Relaxed structures: Fm-3m LaSe(100) on Fm-3m NdSe(100)

1 cell of LaSe(100) on 1 of NdSe(100), with [01-1] along [011]; the film is strained by −2.1% and −2.1% in the plane and +0.7% along its normal. The learned potential PET-MAD placed the film on the substrate, for up to three pairs of terminations. DFT then relaxed up to 6 Å on each side of the interface, with the rest of the substrate held and the rest of the film rigid, and the same atoms of each slab alone.

The interface (4 La, 4 Nd and 8 Se atoms), relaxed in r2SCAN+rVV10:
16
Lattice="4.2116 0 0 0 4.2116 0 0 0 35.84" pbc="T T F"
Se 4.211 0.007 7.088
Nd 2.104 2.113 7.407
Nd 4.211 0.003 10.28
Se 2.106 2.109 10.32
Nd 2.108 2.099 13.247
Se 0.002 4.205 13.266
Se 2.11 2.091 16.194
Nd 0.004 4.197 16.269
La 2.112 2.085 19.199
Se 0.006 4.191 19.253
Se 2.113 2.08 22.267
La 0.007 4.186 22.306
La 2.113 2.08 25.339
Se 0.008 4.186 25.293
La 0.006 4.191 28.208
Se 2.113 2.085 28.53

The strained slab of Fm-3m LaSe(100) alone (4 La and 4 Se atoms), relaxed in r2SCAN+rVV10:
8
Lattice="4.2116 0 0 0 4.2116 0 0 0 23.04" pbc="T T F"
Se 0.008 4.189 6.784
La 2.114 2.083 7.146
La 0.009 4.186 9.982
Se 2.115 2.08 10.054
Se 0.01 4.184 13.012
La 2.116 2.077 13.058
La 0.009 4.188 15.927
Se 2.115 2.083 16.248
